Relaxed structures: Fm-3m CaO(100) on P-4m2 Si3Ge(110) [diamond structure (100)]

5 cells of CaO(100) on 2 of Si3Ge(110), with [01-3] along [1-1-1]; the film is strained by +2.6% and +2.1% in the plane and −0.9% along its normal. The learned potential PET-MAD placed the film on the substrate, for up to three pairs of terminations. DFT then relaxed up to 6 Å on each side of the interface, with the rest of the substrate held and the rest of the film rigid, and the same atoms of each slab alone.

The interface (40 Ca, 18 Ge, 8 H, 40 O and 54 Si atoms), relaxed in r2SCAN+rVV10:
160
Lattice="5.4703 5.496 0 -5.4703 5.496 0 0 0 57.6" pbc="T T F"
H -0.571 2.248 6.978
H -2.29 6.045 6.984
H 3.181 6.045 6.984
H -0.571 7.744 6.978
Si -1.432 6.9 7.851
Si 4.038 6.9 7.851
H -4.695 4.767 8.23
H 0.775 4.768 8.23
H -3.507 3.562 8.364
H 1.963 3.562 8.364
Ge -0.071 0.074 9.213
Ge -0.071 5.57 9.213
Si -2.695 2.713 9.271
Si -2.695 8.209 9.271
Si 1.348 1.402 10.585
Si -1.345 4.102 10.585
Si 1.348 6.898 10.585
Si -1.345 9.598 10.585
Ge -2.741 5.493 11.949
Ge 2.729 5.493 11.949
Si 0.007 2.755 11.965
Si 0.007 8.251 11.965
Si -1.372 1.408 13.32
Si 1.374 4.09 13.33
Si -1.372 6.904 13.32
Si 1.374 9.586 13.33
Ge 0 0 14.693
Si -2.735 2.748 14.693
Si 2.735 2.748 14.693
Ge 0 5.496 14.693
Si 1.368 1.401 16.061
Si -1.368 4.095 16.061
Si 1.368 6.897 16.061
Si -1.368 9.591 16.061
Si 0 2.748 17.428
Ge -2.735 5.496 17.428
Ge 2.735 5.496 17.428
Si 0 8.244 17.428
Si -1.368 1.401 18.796
Si 1.368 4.095 18.796
Si -1.368 6.897 18.796
Si 1.368 9.591 18.796
Ge 0 0 20.163
Si -2.735 2.748 20.163
Si 2.735 2.748 20.163
Ge 0 5.496 20.163
Si 1.368 1.401 21.531
Si -1.368 4.095 21.531
Si 1.368 6.897 21.531
Si -1.368 9.591 21.531
Si 0 2.748 22.899
Ge -2.735 5.496 22.899
Ge 2.735 5.496 22.899
Si 0 8.244 22.899
Si -1.368 1.401 24.266
Si 1.368 4.095 24.266
Si -1.368 6.897 24.266
Si 1.368 9.591 24.266
Ge 0 0 25.634
Si -2.735 2.748 25.634
Si 2.735 2.748 25.634
Ge 0 5.496 25.634
Si -1.398 4.108 27.006
Si -4.071 6.881 27.006
Si 1.361 6.908 27.012
Si -1.36 9.577 27.012
Si 0 2.746 28.3
Ge 2.736 5.494 28.347
Si 0 8.242 28.418
Ge -2.735 5.493 28.45
Si -1.293 1.368 29.691
Si 1.294 4.124 29.69
Si -1.35 6.909 29.848
Si 1.351 9.573 29.849
Si 2.474 2.62 31.042
Si -2.474 2.868 31.045
Ge 0.023 0.051 31.24
Ge -0.024 5.437 31.239
Si 3.372 4.429 32.219
Si 2.098 6.552 32.22
O 3.412 4.01 33.919
Ca -3.316 7.019 33.95
O 2.058 6.968 33.92
Ca -2.156 3.955 33.952
Ca -0.001 8.236 34.002
Ca 0.858 4.813 34.122
Ca 4.611 6.163 34.123
O -4.308 4.887 34.232
O -1.165 6.088 34.231
O -0.001 2.74 34.267
O -2.204 3.794 36.431
Ca 3.283 3.85 36.425
O 1.119 4.946 36.434
O 4.35 6.029 36.434
Ca 2.186 7.124 36.425
O -3.268 7.181 36.431
O -0.001 8.235 36.383
Ca -0.001 2.74 36.496
Ca -4.338 4.909 36.46
Ca -1.134 6.066 36.46
O -0.001 2.739 38.805
Ca -2.189 3.839 38.805
O 3.281 3.839 38.805
O -4.377 4.938 38.805
Ca 1.093 4.938 38.805
O -1.095 6.037 38.805
Ca 4.375 6.037 38.805
Ca -3.283 7.136 38.805
O 2.187 7.136 38.805
Ca -0.001 8.235 38.805
Ca -0.001 2.739 41.181
O -2.189 3.839 41.181
Ca 3.281 3.839 41.181
Ca -4.377 4.938 41.181
O 1.093 4.938 41.181
Ca -1.095 6.037 41.181
O 4.375 6.037 41.181
O -3.283 7.136 41.181
Ca 2.187 7.136 41.181
O -0.001 8.235 41.181
O -0.001 2.739 43.557
Ca -2.189 3.839 43.557
O 3.281 3.839 43.557
O -4.377 4.938 43.557
Ca 1.093 4.938 43.557
O -1.095 6.037 43.557
Ca 4.375 6.037 43.557
Ca -3.283 7.136 43.557
O 2.187 7.136 43.557
Ca -0.001 8.235 43.557
Ca -0.001 2.739 45.933
O -2.189 3.839 45.933
Ca 3.281 3.839 45.933
Ca -4.377 4.938 45.933
O 1.093 4.938 45.933
Ca -1.095 6.037 45.933
O 4.375 6.037 45.933
O -3.283 7.136 45.933
Ca 2.187 7.136 45.933
O -0.001 8.235 45.933
O 0.002 2.739 48.295
Ca -2.19 3.84 48.302
O 3.284 3.839 48.295
O -4.375 4.938 48.295
Ca 1.092 4.939 48.302
O -1.092 6.037 48.295
Ca 4.375 6.038 48.302
Ca -3.284 7.138 48.302
O 2.19 7.136 48.295
Ca -0.002 8.237 48.302
Ca 0 2.74 50.635
O -2.188 3.836 50.61
Ca 3.282 3.839 50.635
Ca -4.376 4.938 50.635
O 1.094 4.935 50.61
Ca -1.094 6.037 50.635
O 4.376 6.035 50.61
O -3.282 7.134 50.61
Ca 2.188 7.136 50.635
O 0 8.233 50.61

The strained slab of Fm-3m CaO(100) alone (40 Ca and 40 O atoms), relaxed in r2SCAN+rVV10:
80
Lattice="5.4703 5.496 0 -5.4703 5.496 0 0 0 30.24" pbc="T T F"
O -0.003 2.734 6.88
Ca -2.189 3.833 6.863
O 3.28 3.833 6.88
O -4.379 4.932 6.88
Ca 1.093 4.932 6.863
O -1.097 6.032 6.88
Ca 4.375 6.031 6.863
Ca -3.284 7.13 6.863
O 2.185 7.131 6.88
Ca -0.001 8.23 6.863
Ca -0.002 2.734 9.193
O -2.19 3.834 9.183
Ca 3.28 3.833 9.193
Ca -4.378 4.932 9.193
O 1.092 4.933 9.183
Ca -1.096 6.031 9.193
O 4.374 6.032 9.183
O -3.284 7.131 9.183
Ca 2.186 7.13 9.193
O -0.002 8.23 9.183
O -0.002 2.735 11.556
Ca -2.19 3.834 11.556
O 3.28 3.834 11.556
O -4.378 4.933 11.556
Ca 1.092 4.933 11.556
O -1.096 6.032 11.556
Ca 4.374 6.032 11.556
Ca -3.284 7.131 11.556
O 2.186 7.131 11.556
Ca -0.002 8.231 11.556
Ca -0.002 2.735 13.932
O -2.19 3.834 13.932
Ca 3.28 3.834 13.932
Ca -4.378 4.933 13.932
O 1.092 4.933 13.932
Ca -1.096 6.032 13.932
O 4.374 6.032 13.932
O -3.284 7.131 13.932
Ca 2.186 7.131 13.932
O -0.002 8.231 13.932
O -0.002 2.735 16.308
Ca -2.19 3.834 16.308
O 3.28 3.834 16.308
O -4.378 4.933 16.308
Ca 1.092 4.933 16.308
O -1.096 6.032 16.308
Ca 4.374 6.032 16.308
Ca -3.284 7.131 16.308
O 2.186 7.131 16.308
Ca -0.002 8.231 16.308
Ca -0.002 2.735 18.684
O -2.19 3.834 18.684
Ca 3.28 3.834 18.684
Ca -4.378 4.933 18.684
O 1.092 4.933 18.684
Ca -1.096 6.032 18.684
O 4.374 6.032 18.684
O -3.284 7.131 18.684
Ca 2.186 7.131 18.684
O -0.002 8.231 18.684
O 0 2.735 21.046
O 3.283 3.834 21.046
O -4.376 4.933 21.046
O -1.094 6.032 21.046
O 2.189 7.131 21.046
Ca -2.191 3.835 21.053
Ca 1.091 4.935 21.053
Ca 4.373 6.034 21.053
Ca -3.285 7.133 21.053
Ca -0.003 8.232 21.053
Ca -0.001 2.735 23.386
O -2.189 3.832 23.362
Ca 3.281 3.834 23.386
Ca -4.377 4.933 23.386
O 1.093 4.931 23.362
Ca -1.095 6.032 23.386
O 4.375 6.03 23.362
O -3.283 7.129 23.362
Ca 2.187 7.132 23.386
O -0.001 8.228 23.362
